Relaxed point defects in Ag2MgSnS4 (I-4)

Each is one defect in a periodic cell, named by the atoms that it adds and removes. Nearby atoms may have rearranged, and its site needn't be the most stable one. Unless it was free, the lattice is the bulk crystal's, which may come from another functional.

One S vacancy (Ag12Mg6S23Sn6, charge +2), loosely relaxed in r2SCAN+rVV10:
47
Lattice="2.907 -8.721 -5.5732 2.907 8.721 -5.5732 8.721 -2.907 5.5732" pbc="T T T"
Ag 5.705 -3.284 -8.294
Mg 9.032 -0.496 -7.882
Ag 5.359 3.211 -7.881
S 7.104 -1.53 -6.977
S 4.386 1.179 -7.018
S 4.117 -4.492 -6.751
Sn 6.313 -5.116 -6.151
Ag 3.01 2.908 -5.742
Ag 8.758 -2.946 -5.59
Sn 5.826 -0.047 -5.545
S 7.299 1.356 -4.284
S 10.337 -1.476 -4.22
S 4.499 4.336 -4.2
S 12.994 -4.578 -4.093
S 7.196 -4.409 -4.084
S 4.446 -1.361 -4.089
Mg 5.986 2.846 -2.932
Ag 8.759 -5.94 -2.788
Mg 11.598 -3.022 -2.834
Mg 5.762 -2.899 -2.78
Ag 8.788 -0.071 -2.788
Ag 2.852 0.141 -2.802
S 4.39 1.647 -1.482
S 10.188 1.563 -1.46
S 10.187 -10.007 -1.367
S 10.049 -4.259 -1.443
S 1.493 -1.462 -1.385
S 7.259 -1.542 -1.444
S 7.321 4.234 -1.422
S 7.292 -7.393 -1.334
S 4.328 -4.239 -1.344
Ag 11.18 5.465 -0.303
Ag 5.827 0.029 -0.086
Ag 5.89 -5.727 0.041
Sn 2.881 -2.855 0.009
Sn 8.691 -2.856 -0.031
Sn 8.725 2.823 -0.031
Sn 8.79 -8.669 0.081
Ag 11.548 -5.548 0.085
S 4.255 -1.384 1.328
S 10.111 -1.407 1.277
S 10.124 -7.195 1.418
S 7.359 -4.234 1.426
S 7.355 1.416 1.35
Mg 8.744 -0.039 2.713
Mg 8.724 -5.72 2.776
Ag 5.774 -2.787 2.82

One S vacancy (Ag12Mg6S23Sn6, charge -2), loosely relaxed in r2SCAN+rVV10:
47
Lattice="2.907 -8.721 -5.5732 2.907 8.721 -5.5732 8.721 -2.907 5.5732" pbc="T T T"
Ag 5.991 -3.114 -8.103
Ag 5.389 3.233 -7.979
S 7.304 -1.224 -7.112
S 4.403 1.214 -7.026
S 4.449 -4.643 -6.917
Ag 3.056 2.961 -5.692
Ag 2.98 -3.047 -5.614
Ag 8.82 -2.786 -5.616
Sn 5.872 -0.043 -5.569
Sn 5.628 -6.174 -5.305
Ag 8.672 2.924 -5.225
S 7.153 -4.342 -4.485
S 10.409 -1.372 -4.292
S 4.515 -1.498 -4.213
S 4.555 4.413 -4.237
S 7.12 1.366 -4.054
S 12.898 -4.663 -3.928
Mg 5.647 -8.457 -3.046
Ag 8.614 -5.761 -2.958
Mg 5.922 -3.043 -2.896
Mg 11.526 -2.929 -2.864
Ag 8.877 -0.086 -2.804
Ag 2.98 0.031 -2.84
Mg 5.774 2.926 -2.725
S 6.699 -6.847 -1.724
S 4.44 -4.295 -1.37
S 10.147 -4.345 -1.419
S 7.298 -1.612 -1.446
S 4.34 1.557 -1.385
S 10.183 1.61 -1.402
S 7.375 4.233 -1.408
S 10.529 -10.189 -1.251
S 1.523 -1.411 -1.295
Sn 8.681 -8.454 -0.408
Sn 8.743 -2.95 -0.057
Ag 5.795 -0.038 -0.082
Sn 3.021 -2.848 -0.049
Ag 11.227 5.34 -0.01
Sn 8.663 2.8 0.05
S 10.176 -1.481 1.22
S 10.034 -7.145 1.445
S 7.349 1.343 1.449
S 7.364 -4.215 1.468
S 4.231 -1.401 1.478
Mg 8.773 -5.676 2.829
Mg 8.854 -0.125 2.776
Ag 5.892 -2.663 2.986

One S vacancy (Ag12Mg6S23Sn6, charge +1, atomic moments summing to 0.7 μB), loosely relaxed in r2SCAN+rVV10:
47
Lattice="2.907 -8.721 -5.5732 2.907 8.721 -5.5732 8.721 -2.907 5.5732" pbc="T T T"
Ag 5.594 -3.168 -8.39
Mg 9.046 -0.5 -7.885
Ag 5.349 3.23 -7.875
S 7.11 -1.515 -6.988
S 4.376 1.19 -7.017
S 4.181 -4.55 -6.729
Sn 6.551 -4.942 -6.302
Ag 3.006 2.918 -5.711
Sn 5.837 -0.045 -5.557
Sn 5.785 5.837 -5.559
Ag 8.697 -2.994 -5.491
Ag 2.932 -2.718 -5.528
S 7.299 1.385 -4.307
S 12.926 -4.489 -4.164
S 10.31 -1.474 -4.219
S 4.491 4.342 -4.185
S 4.46 -1.35 -4.093
S 7.128 -4.477 -3.984
Mg 5.923 2.772 -2.903
Ag 8.78 -5.93 -2.795
Mg 11.555 -3.008 -2.805
Mg 5.795 -2.882 -2.788
Ag 8.762 -0.056 -2.796
Ag 2.844 0.15 -2.798
Ag 8.647 5.896 -2.746
S 10.151 -10.006 -1.403
S 10.081 -4.281 -1.381
S 4.339 -4.226 -1.364
S 1.5 -1.493 -1.399
S 7.267 -1.528 -1.412
S 4.396 1.554 -1.448
S 10.176 1.561 -1.449
S 7.282 4.208 -1.424
S 7.313 -7.401 -1.336
Ag 11.191 5.475 -0.381
Ag 5.834 0.05 -0.061
Ag 5.902 -5.717 -0.001
Sn 8.699 -2.859 -0.02
Sn 8.69 2.821 -0.034
Sn 8.79 -8.683 0.084
S 4.254 -1.406 1.326
S 10.101 -1.405 1.293
S 10.112 -7.192 1.411
S 7.352 -4.241 1.43
S 7.386 1.403 1.385
Mg 8.711 -5.733 2.777
Mg 8.796 -0.008 2.774

One S vacancy (Ag12Mg6S23Sn6, charge -1, atomic moments summing to 0.7 μB), loosely relaxed in r2SCAN+rVV10:
47
Lattice="2.907 -8.721 -5.5732 2.907 8.721 -5.5732 8.721 -2.907 5.5732" pbc="T T T"
Ag 5.909 -3.089 -8.084
Ag 5.407 3.196 -8.012
S 7.284 -1.2 -7.128
S 4.376 1.239 -7.026
S 4.481 -4.694 -6.849
Ag 3.074 -2.993 -5.673
Ag 8.663 -2.878 -5.689
Ag 3.01 2.935 -5.656
Sn 5.87 0.001 -5.583
Ag 8.704 2.936 -5.512
Sn 5.642 -6.224 -5.225
S 7.127 -4.392 -4.36
S 10.247 -1.499 -4.213
S 4.524 -1.443 -4.218
S 7.146 1.456 -4.152
S 4.501 4.411 -4.201
S 12.977 -4.583 -4.024
Mg 5.752 -8.501 -2.992
Ag 8.693 -5.717 -2.931
Mg 5.904 -2.966 -2.877
Mg 11.559 -2.982 -2.835
Ag 8.767 -0.007 -2.803
Ag 3.014 0.063 -2.809
Mg 5.767 2.914 -2.728
S 7.135 -7.183 -1.552
S 10.174 -4.332 -1.364
S 4.386 -4.247 -1.426
S 7.309 -1.589 -1.426
S 1.509 -1.428 -1.352
S 10.192 1.593 -1.421
S 7.349 4.241 -1.403
S 10.311 -10.049 -1.341
S 4.348 1.57 -1.332
Ag 11.239 5.496 -0.158
Sn 8.653 -8.618 -0.075
Ag 5.827 -0.015 -0.068
Sn 2.95 -2.863 -0.022
Sn 8.751 -2.92 -0.03
Sn 8.701 2.834 0.023
S 10.149 -1.475 1.303
S 10.094 -7.132 1.392
S 7.346 -4.263 1.405
S 4.241 -1.418 1.423
S 7.383 1.399 1.424
Mg 8.748 -5.694 2.793
Mg 8.843 -0.034 2.785
Ag 5.855 -2.78 2.896

One Ag vacancy (Ag11Mg6S24Sn6, charge -1), relaxed in r2SCAN+rVV10:
47
Lattice="2.907 -8.721 -5.5732 2.907 8.721 -5.5732 8.721 -2.907 5.5732" pbc="T T T"
Ag 5.773 -2.836 -8.434
S 4.416 -4.456 -6.995
S 7.26 -1.339 -6.987
S 4.379 1.35 -6.994
Sn 5.79 -5.846 -5.566
Ag 2.918 -2.947 -5.555
Ag 8.751 -2.901 -5.583
Sn 5.807 -0.005 -5.604
Ag 2.912 2.907 -5.562
S 4.412 -7.336 -4.319
S 13.02 -4.303 -4.289
S 7.167 -4.377 -4.205
S 4.463 -1.421 -4.181
S 10.28 -1.414 -4.183
S 7.151 1.422 -4.194
S 4.478 4.38 -4.18
Mg 5.787 -8.692 -2.86
Ag 2.976 -5.866 -2.873
Ag 8.728 -5.813 -2.783
Mg 5.811 -2.92 -2.801
Mg 11.653 -2.932 -2.844
Ag 8.708 0 -2.776
Mg 5.815 2.903 -2.794
Ag 2.852 -0.056 -2.716
Mg 11.654 2.933 -2.731
S 7.269 -7.384 -1.403
S 4.339 -4.271 -1.406
S 10.174 -4.245 -1.39
S 7.28 -1.58 -1.384
S 4.344 1.561 -1.406
S 10.143 1.555 -1.389
S 7.302 4.228 -1.405
S 10.246 -10.11 -1.271
S 1.401 -1.515 -1.284
Sn 8.747 -8.736 -0.035
Ag 5.827 -5.808 0.015
Sn 2.882 -2.897 -0.037
Sn 8.729 -2.915 0.013
Ag 5.779 -0.018 0.024
Sn 8.745 2.924 0.034
S 10.04 -7.286 1.412
S 7.379 -4.338 1.414
S 4.257 -1.525 1.415
S 10.067 -1.474 1.407
S 7.376 1.45 1.391
Mg 8.694 -0.025 2.838
Ag 5.879 -2.847 2.881

One Sn vacancy (Ag12Mg6S24Sn5, charge -4), relaxed in r2SCAN+rVV10:
47
Lattice="2.907 -8.721 -5.5732 2.907 8.721 -5.5732 8.721 -2.907 5.5732" pbc="T T T"
Ag 5.784 0.021 -10.997
Ag 6.024 -2.818 -8.257
Mg 8.65 -0.1 -8.338
Ag 5.634 2.873 -8.236
S 4.381 -4.452 -6.999
S 7.167 -1.155 -6.934
S 4.475 1.207 -6.913
Ag 8.553 -2.773 -5.799
Ag 3.008 2.723 -5.744
Sn 5.828 -5.79 -5.6
Sn 11.542 -0.009 -5.568
Sn 5.821 5.752 -5.592
Ag 3.051 -2.829 -5.31
Ag 8.627 2.807 -5.293
S 4.632 -1.334 -4.274
S 7.035 1.315 -4.259
S 4.492 -7.176 -4.157
S 7.171 -4.37 -4.188
S 10.23 -1.471 -4.204
S 4.46 4.343 -4.207
S 12.935 -4.418 -4.098
Mg 5.709 -2.834 -2.885
Ag 3.015 -0.212 -2.865
Ag 8.67 0.179 -2.875
Mg 5.92 2.817 -2.906
Ag 8.72 -5.781 -2.762
Mg 11.637 2.869 -2.772
Ag 8.67 5.781 -2.793
Mg 11.683 -2.771 -2.706
S 4.305 1.586 -1.46
S 10.133 -10.071 -1.379
S 7.27 -7.375 -1.434
S 4.383 -4.279 -1.393
S 10.194 -4.261 -1.383
S 7.351 -1.603 -1.448
S 7.228 4.252 -1.353
S 1.424 -1.566 -1.331
S 10.195 1.55 -1.312
Ag 5.844 0.012 -0.154
Sn 8.758 -2.911 -0.009
Sn 8.725 2.938 0
S 10.046 -7.265 1.314
S 4.28 -1.457 1.307
S 7.397 -4.358 1.393
S 10.06 -1.495 1.447
S 7.363 1.459 1.371
Mg 8.717 0 2.796

One Sn vacancy (Ag12Mg6S24Sn5, charge -3, atomic moments summing to 0.7 μB), relaxed in r2SCAN+rVV10:
47
Lattice="2.907 -8.721 -5.5732 2.907 8.721 -5.5732 8.721 -2.907 5.5732" pbc="T T T"
Ag 5.796 0.014 -11.016
Ag 6.023 -2.875 -8.267
Mg 8.639 -0.069 -8.309
Ag 5.7 2.936 -8.243
S 4.373 -4.455 -6.982
S 4.502 1.258 -6.95
S 7.149 -1.205 -6.93
Ag 8.58 -2.776 -5.751
Ag 3.003 2.733 -5.729
Sn 5.827 -5.798 -5.597
Sn 11.558 -0.025 -5.567
Sn 5.828 5.778 -5.585
Ag 3.016 -2.845 -5.319
Ag 8.599 2.83 -5.281
S 4.583 -1.327 -4.291
S 7 1.317 -4.295
S 4.484 -7.184 -4.153
S 7.168 -4.374 -4.186
S 10.255 -1.477 -4.165
S 4.473 4.338 -4.216
S 12.962 -4.44 -4.115
Mg 5.731 -2.809 -2.907
Ag 2.981 -0.187 -2.874
Ag 8.663 0.195 -2.929
Mg 5.915 2.813 -2.89
Ag 8.709 -5.797 -2.763
Mg 11.634 2.885 -2.776
Ag 8.68 5.787 -2.797
Mg 11.703 -2.849 -2.699
S 7.355 -1.573 -1.469
S 4.302 1.573 -1.456
S 10.141 -10.08 -1.378
S 7.266 -7.373 -1.393
S 10.186 -4.278 -1.372
S 4.409 -4.246 -1.384
S 7.236 4.258 -1.355
S 1.435 -1.56 -1.343
S 10.188 1.533 -1.339
Ag 5.832 -0.006 -0.133
Sn 8.747 -2.899 -0.024
Sn 8.72 2.921 0.001
S 4.262 -1.446 1.343
S 10.054 -7.293 1.351
S 7.397 -4.348 1.38
S 10.064 -1.483 1.425
S 7.355 1.455 1.371
Mg 8.715 0.001 2.795

One interstitial S atom (Ag12Mg6S25Sn6, charge -2), loosely relaxed in r2SCAN+rVV10:
49
Lattice="2.907 -8.721 -5.5732 2.907 8.721 -5.5732 8.721 -2.907 5.5732" pbc="T T T"
Ag 5.781 -0.144 -11.017
Mg 8.689 -0.022 -8.404
Ag 5.875 -2.986 -8.324
S 4.467 1.242 -7.201
S 4.317 -4.516 -6.982
S 7.325 -1.415 -6.938
Ag 3.255 3.194 -6.195
Ag 8.638 2.781 -5.763
Sn 5.831 -0.015 -5.663
Ag 8.902 -3.058 -5.581
Sn 5.741 -5.775 -5.522
Sn 5.923 5.732 -5.423
S 4.409 -1.418 -4.31
S 7.107 1.446 -4.259
S 12.938 -4.608 -4.17
S 7.056 -4.253 -4.193
S 10.249 -1.379 -4.174
S 4.515 4.257 -4.151
S 4.392 -7.197 -4.118
S 10.075 -7.124 -3.862
Ag 2.708 -5.571 -2.882
Mg 11.6 -2.999 -2.939
Mg 5.745 -2.777 -2.779
Ag 8.84 0.262 -2.763
Ag 8.65 -5.47 -2.66
Mg 5.871 2.872 -2.695
Ag 3.25 0.002 -2.644
Ag 8.833 5.578 -2.615
S 10.404 2.019 -1.866
S 7.29 -7.389 -1.505
S 4.304 -4.224 -1.472
S 7.192 -1.286 -1.539
S 10.081 -3.931 -1.313
S 10.119 -10.074 -1.233
S 1.666 -1.575 -1.164
S 4.405 1.618 -1.202
S 7.416 3.997 -1.244
Ag 11.537 -5.746 -0.191
Sn 8.678 -8.629 0.021
Sn 8.662 -2.459 0.057
Sn 8.886 2.371 0.053
Ag 5.876 -0.005 0.254
S 9.766 -0.034 0.533
S 7.078 -4.184 0.946
S 9.94 -7.023 1.313
S 4.335 -1.566 1.578
S 9.554 -2.556 2.332
Mg 8.781 -5.021 2.508
Mg 8.698 -0.159 2.745

One interstitial S atom (Ag12Mg6S25Sn6, charge -1, atomic moments summing to 0.7 μB), loosely relaxed in r2SCAN+rVV10:
49
Lattice="2.907 -8.721 -5.5732 2.907 8.721 -5.5732 8.721 -2.907 5.5732" pbc="T T T"
Mg 8.682 -0.01 -8.386
Ag 5.609 3.083 -8.361
Ag 5.916 -2.981 -8.339
S 4.428 1.214 -7.152
S 4.35 -4.477 -6.978
S 7.329 -1.415 -6.928
Ag 3.288 3.304 -6.299
Ag 8.602 2.831 -5.709
Ag 8.899 -3.068 -5.586
Sn 5.831 -0.036 -5.645
Sn 5.741 -5.775 -5.516
Sn 11.572 0.087 -5.539
Sn 5.908 5.796 -5.459
Ag 14.452 -2.967 -5.436
S 4.409 -1.438 -4.295
S 12.961 -4.601 -4.173
S 7.09 -4.277 -4.193
S 10.252 -1.404 -4.174
S 7.083 1.447 -4.242
S 4.519 4.295 -4.202
S 4.388 -7.183 -4.103
S 10.079 -7.16 -3.912
Mg 11.596 -3.016 -2.938
Mg 5.765 -2.806 -2.803
Ag 8.776 0.187 -2.826
Ag 8.615 -5.565 -2.653
Mg 5.85 2.906 -2.711
Ag 3.262 -0.008 -2.644
Ag 8.834 5.644 -2.608
S 10.331 1.929 -1.847
S 4.303 -4.2 -1.459
S 7.196 -1.338 -1.501
S 7.252 -7.375 -1.448
S 10.12 -10.031 -1.257
S 10.084 -4.02 -1.337
S 7.427 4.016 -1.273
S 1.617 -1.486 -1.19
S 4.398 1.635 -1.222
Ag 11.539 -5.778 -0.155
Sn 8.645 -2.586 0.007
Sn 8.849 2.435 0.075
Ag 5.843 -0.012 0.21
S 9.903 -0.051 0.488
S 7.135 -4.253 1.065
S 9.973 -7.076 1.352
S 4.326 -1.542 1.563
S 9.606 -2.355 2.231
Mg 8.849 -5.14 2.552
Mg 8.702 -0.06 2.769

One interstitial Ag atom (Ag13Mg6S24Sn6, charge +1), relaxed in r2SCAN+rVV10:
49
Lattice="2.907 -8.721 -5.5732 2.907 8.721 -5.5732 8.721 -2.907 5.5732" pbc="T T T"
Ag 5.731 -2.812 -8.422
S 4.551 1.318 -7.065
S 4.387 -4.384 -6.983
S 7.309 -1.372 -7.036
Ag 2.943 -8.647 -5.596
Sn 5.794 -5.76 -5.587
Sn 5.912 -0.078 -5.603
Ag 8.693 -2.859 -5.521
Sn 11.586 0.035 -5.546
Ag 8.686 2.85 -5.548
Ag 2.941 1.557 -5.352
Ag 2.847 4.31 -5.42
S 4.445 -7.173 -4.179
S 7.164 -4.366 -4.183
S 12.946 -4.281 -4.232
S 4.479 -1.465 -4.242
S 10.276 -1.429 -4.159
S 7.171 1.375 -4.169
S 4.7 4.557 -4.013
Mg 5.82 -8.646 -2.813
Ag 2.963 -5.626 -2.83
Mg 5.812 -2.908 -2.804
Mg 11.606 -2.886 -2.761
Ag 2.973 -0.061 -2.829
Ag 8.657 -0.143 -2.782
Mg 5.86 2.832 -2.756
Ag 8.703 -5.73 -2.709
S 9.931 1.676 -1.506
S 10.144 -9.987 -1.354
S 7.278 -7.338 -1.384
S 1.489 -1.542 -1.362
S 4.271 1.594 -1.437
S 7.198 4.361 -1.436
S 4.385 -4.219 -1.35
S 10.13 -4.184 -1.31
S 7.194 -1.542 -1.346
Ag 11.567 -5.853 0.019
Sn 8.555 -2.946 0.036
Sn 3.042 -2.775 0.009
Ag 5.819 0.166 -0.022
Sn 8.601 3.068 -0.015
S 9.999 -7.243 1.437
S 7.235 -4.364 1.433
S 4.343 -1.329 1.395
S 7.326 1.602 1.39
S 9.794 -1.587 1.627
Mg 8.684 -5.738 2.799
Ag 5.81 -2.803 2.834
Mg 8.619 0.17 2.843

One interstitial Mg atom (Ag12Mg7S24Sn6, charge +2), loosely relaxed in r2SCAN+rVV10:
49
Lattice="2.907 -8.721 -5.5732 2.907 8.721 -5.5732 8.721 -2.907 5.5732" pbc="T T T"
Ag 5.817 -2.945 -8.354
Mg 8.684 -0.011 -8.385
Ag 5.776 2.947 -8.293
S 4.25 -4.406 -7.029
S 7.238 -1.383 -7.008
S 4.406 1.317 -6.965
Sn 5.534 -5.795 -5.603
Ag 8.727 -2.768 -5.559
Sn 5.837 -0.031 -5.599
Sn 11.626 -0.019 -5.566
Ag 2.955 2.831 -5.554
Ag 2.878 -2.846 -5.508
Mg 8.712 -5.798 -5.407
S 4.364 -7.26 -4.154
S 7.101 -4.44 -4.229
S 13.047 -4.355 -4.166
S 4.517 -1.452 -4.174
S 10.297 -1.443 -4.155
S 7.205 1.388 -4.213
S 4.441 4.411 -4.237
Mg 5.815 2.901 -3.003
Ag 2.948 -0.011 -2.862
Mg 11.651 -2.902 -2.784
Ag 8.751 0.011 -2.79
Mg 5.838 -2.872 -2.728
Ag 8.671 -5.775 -2.492
S 10.278 1.506 -1.456
S 10.104 -10.12 -1.396
S 7.24 -7.431 -1.381
S 4.37 -4.254 -1.399
S 10.174 -4.196 -1.358
S 1.507 -1.514 -1.443
S 7.338 -1.534 -1.39
S 4.337 1.678 -1.33
S 7.281 4.14 -1.346
Sn 2.901 -2.899 -0.062
Ag 5.826 -5.806 0.007
Ag 5.809 -0.137 0.03
Sn 8.987 2.891 -0.042
Sn 8.723 -2.883 0.051
S 7.405 1.569 1.349
S 10.091 -7.312 1.363
S 7.363 -4.344 1.4
S 4.211 -1.49 1.397
S 10.063 -1.431 1.43
Mg 8.793 -5.794 2.725
Ag 5.789 -2.893 2.733
Mg 8.627 -0.049 2.797
Ag 8.736 -2.922 5.522

One interstitial Mg atom (Ag12Mg7S24Sn6, charge +1, atomic moments summing to 0.7 μB), loosely relaxed in r2SCAN+rVV10:
49
Lattice="2.907 -8.721 -5.5732 2.907 8.721 -5.5732 8.721 -2.907 5.5732" pbc="T T T"
Ag 5.787 -2.988 -8.384
Mg 8.67 -0.05 -8.332
Ag 5.744 2.969 -8.233
S 4.119 -4.294 -7.082
S 7.232 -1.461 -6.989
S 4.371 1.305 -6.909
Sn 5.419 -5.92 -5.699
Sn 5.848 -0.065 -5.606
Mg 8.624 -5.803 -5.483
Ag 8.704 -2.792 -5.462
Sn 11.656 -0.025 -5.549
Ag 2.943 2.862 -5.506
Ag 2.882 -2.845 -5.445
S 7.299 1.372 -4.322
S 7.091 -4.453 -4.238
S 13.054 -4.336 -4.204
S 4.498 4.407 -4.22
S 4.527 -1.44 -4.143
S 10.33 -1.449 -4.134
S 4.296 -7.311 -3.962
Mg 5.92 2.854 -3.059
Mg 5.885 -2.897 -2.767
Mg 11.666 -2.933 -2.765
Ag 2.94 0.028 -2.843
Ag 8.749 0.006 -2.794
Ag 8.615 -5.699 -2.533
S 4.515 1.587 -1.503
S 10.137 -10.119 -1.381
S 7.297 -7.46 -1.398
S 4.381 -4.222 -1.403
S 1.509 -1.514 -1.439
S 7.347 -1.545 -1.393
S 10.258 1.513 -1.431
S 7.278 4.168 -1.357
S 10.182 -4.212 -1.324
Ag 5.9 -5.774 -0.076
Sn 2.92 -2.878 -0.051
Ag 5.774 -0.127 -0.054
Ag 0.094 0.036 -0.017
Sn 8.939 2.903 -0.031
Sn 8.737 -2.872 0.051
S 7.338 1.593 1.321
S 10.072 -7.3 1.411
S 7.364 -4.326 1.403
S 4.23 -1.468 1.401
S 10.034 -1.409 1.455
Mg 8.764 -5.782 2.754
Ag 5.797 -2.871 2.751
Mg 8.58 0.017 2.78

One interstitial Sn atom (Ag12Mg6S24Sn7, charge +4), loosely relaxed in r2SCAN+rVV10:
49
Lattice="2.907 -8.721 -5.5732 2.907 8.721 -5.5732 8.721 -2.907 5.5732" pbc="T T T"
Ag 5.824 -0.054 -11.067
Ag 6.413 -3.174 -7.791
S 4.357 -4.425 -6.969
S 4.51 1.306 -7.038
S 7.441 -1.216 -6.882
Sn 5.804 -5.874 -5.531
Sn 5.878 -0.02 -5.537
Sn 11.538 -0.029 -5.489
Ag 8.654 2.894 -5.523
Ag 8.611 -2.878 -5.35
Ag 3.171 2.184 -5.221
S 12.91 -4.494 -4.294
S 4.441 4.409 -4.331
S 4.367 -7.208 -4.165
S 4.454 -1.461 -4.239
S 7.161 -4.476 -4.118
S 7.158 1.447 -4.111
S 10.264 -1.473 -4.049
Ag 2.918 0.036 -2.934
Mg 5.853 -8.577 -2.821
Ag 2.919 -5.683 -2.752
Mg 5.813 -2.916 -2.805
Mg 5.7 2.874 -2.828
Ag 8.771 -5.903 -2.731
Mg 11.66 -2.965 -2.731
Ag 8.736 0.033 -2.748
S 6.984 4.576 -1.632
S 1.436 -1.464 -1.485
S 10.148 -4.264 -1.355
S 4.361 -4.225 -1.352
S 7.24 -1.502 -1.419
S 4.297 1.522 -1.404
S 10.047 -10.162 -1.264
S 7.294 -7.31 -1.313
S 9.986 1.728 -1.327
Sn 8.353 3.267 -0.274
Sn 8.616 -2.923 -0.076
Sn 2.946 -2.73 -0.138
Ag 11.562 -5.827 0.035
Ag 5.866 0.09 0.028
S 4.227 -1.368 1.349
S 7.445 1.606 1.3
Sn 10.52 1.591 1.263
S 10.054 -7.304 1.405
S 7.31 -4.33 1.364
S 9.86 -1.445 1.48
Ag 5.847 -2.767 2.632
Mg 8.705 -5.782 2.746
Mg 8.455 -0.008 2.963

One interstitial Sn atom (Ag12Mg6S24Sn7, charge +2), loosely relaxed in r2SCAN+rVV10:
49
Lattice="2.907 -8.721 -5.5732 2.907 8.721 -5.5732 8.721 -2.907 5.5732" pbc="T T T"
Ag 5.86 -2.755 -8.308
S 4.381 -4.396 -6.994
S 7.377 -1.309 -6.986
S 4.513 1.386 -6.997
Ag 8.612 2.765 -5.657
Ag 2.943 -8.634 -5.556
Sn 5.796 -5.754 -5.561
Sn 5.942 -0.019 -5.581
Sn 11.558 0.047 -5.547
Ag 8.701 -2.851 -5.44
S 4.47 -1.463 -4.322
S 4.439 -7.162 -4.165
S 7.193 -4.394 -4.159
S 13.001 -4.31 -4.195
S 10.258 -1.375 -4.113
S 7.195 1.391 -4.108
S 4.706 4.583 -4.15
Mg 5.822 -2.873 -2.87
Mg 5.859 -8.629 -2.85
Ag 8.842 -5.778 -2.762
Ag 2.943 -5.613 -2.834
Mg 11.649 -2.845 -2.801
Ag 3.067 -0.094 -2.8
Mg 5.873 2.915 -2.779
Ag 8.814 0.045 -2.635
S 4.262 1.669 -1.489
S 7.204 4.45 -1.454
S 7.328 -7.312 -1.444
S 4.41 -4.196 -1.41
S 1.489 -1.472 -1.38
S 7.217 -1.487 -1.435
S 10.159 1.779 -1.391
S 10.097 -10.041 -1.319
S 10.133 -4.122 -1.342
Ag 11.519 -5.846 -0.072
Sn 3.07 -2.722 -0.1
Ag 5.804 0.199 -0.122
Sn 8.609 3.164 -0.06
Sn 8.411 -3.013 -0.04
Ag 11.508 -1.705 0.189
Sn 11.039 0.941 0.928
S 4.357 -1.308 1.33
S 7.41 1.568 1.292
S 10.021 -7.236 1.393
S 7.148 -4.463 1.371
S 9.649 -1.81 1.694
Mg 8.771 -5.66 2.718
Ag 5.838 -2.784 2.729
Mg 8.547 0.107 2.894

One interstitial Sn atom (Ag12Mg6S24Sn7, charge +3, atomic moments summing to 0.8 μB), loosely relaxed in r2SCAN+rVV10:
49
Lattice="2.907 -8.721 -5.5732 2.907 8.721 -5.5732 8.721 -2.907 5.5732" pbc="T T T"
Ag 5.807 -0.036 -11.095
Ag 6.39 -3.217 -7.815
S 4.533 1.306 -7.059
S 4.357 -4.414 -6.905
S 7.42 -1.242 -6.913
Sn 5.884 -0.027 -5.552
Sn 5.788 -5.864 -5.513
Sn 11.539 -0.015 -5.501
Ag 8.664 2.876 -5.525
Ag 8.613 -2.881 -5.372
Ag 3.167 2.031 -5.207
S 12.899 -4.456 -4.275
S 4.493 4.373 -4.35
S 4.373 -7.229 -4.16
S 4.462 -1.448 -4.227
S 7.153 -4.461 -4.115
S 10.264 -1.468 -4.073
S 7.167 1.421 -4.121
Ag 2.922 0.029 -2.905
Mg 5.854 -8.602 -2.826
Ag 2.932 -5.661 -2.796
Mg 5.816 -2.908 -2.808
Mg 5.729 2.856 -2.825
Ag 8.76 -5.854 -2.7
Mg 11.65 -2.947 -2.734
Ag 8.764 0.021 -2.721
S 6.994 4.56 -1.624
S 1.448 -1.477 -1.455
S 4.376 -4.23 -1.366
S 7.254 -1.518 -1.424
S 4.28 1.552 -1.407
S 9.963 1.788 -1.373
S 10.081 -10.097 -1.286
S 7.284 -7.326 -1.334
S 10.156 -4.244 -1.331
Sn 8.346 3.272 -0.216
Sn 2.967 -2.755 -0.128
Sn 8.606 -2.93 -0.049
Ag 5.855 0.07 -0.028
Ag 11.549 -5.825 0.077
Sn 10.585 1.556 1.184
S 4.24 -1.37 1.339
S 7.363 1.617 1.293
S 10.009 -7.287 1.428
S 7.282 -4.323 1.38
S 9.835 -1.478 1.516
Ag 5.841 -2.75 2.681
Mg 8.691 -5.742 2.753
Mg 8.48 0.079 2.931

One interstitial Sn atom (Ag12Mg6S24Sn7, charge +1, atomic moments summing to 0.6 μB), relaxed in r2SCAN+rVV10:
49
Lattice="2.907 -8.721 -5.5732 2.907 8.721 -5.5732 8.721 -2.907 5.5732" pbc="T T T"
Ag 5.772 -2.754 -8.296
S 4.592 1.291 -7.08
S 7.416 -1.37 -6.999
S 4.345 -4.366 -6.917
Ag 8.532 2.733 -5.674
Ag 2.923 -8.607 -5.601
Sn 5.784 -5.741 -5.562
Sn 5.975 -0.05 -5.626
Sn 11.571 0.056 -5.557
Ag 8.731 -2.886 -5.434
Ag 2.811 1.139 -5.385
S 4.499 -1.46 -4.325
S 4.459 -7.187 -4.174
S 7.192 -4.394 -4.152
S 12.981 -4.237 -4.198
S 10.25 -1.352 -4.12
S 7.165 1.362 -4.093
S 4.732 4.681 -4.095
Mg 5.835 -2.865 -2.871
Mg 5.872 -8.655 -2.847
Ag 2.953 -5.625 -2.841
Mg 11.618 -2.835 -2.795
Ag 3.101 -0.094 -2.798
Mg 5.876 2.965 -2.807
Ag 8.819 -5.757 -2.729
Ag 8.81 0.049 -2.617
S 4.251 1.716 -1.525
S 10.121 -9.967 -1.373
S 7.3 -7.308 -1.43
S 4.404 -4.175 -1.426
S 1.504 -1.459 -1.386
S 7.224 -1.497 -1.423
S 10.141 1.799 -1.409
S 7.248 4.413 -1.428
S 10.117 -4.116 -1.323
Ag 5.81 0.242 -0.18
Sn 3.083 -2.702 -0.083
Ag 11.49 -5.815 -0.006
Sn 8.398 -3.015 0.004
Sn 8.646 3.123 0.006
Sn 11.087 0.817 0.825
S 7.098 -4.498 1.35
S 4.407 -1.277 1.312
S 7.34 1.581 1.31
S 9.995 -7.23 1.434
S 9.585 -1.916 1.794
Mg 8.743 -5.632 2.73
Ag 5.842 -2.788 2.748
Mg 8.642 0.149 2.805
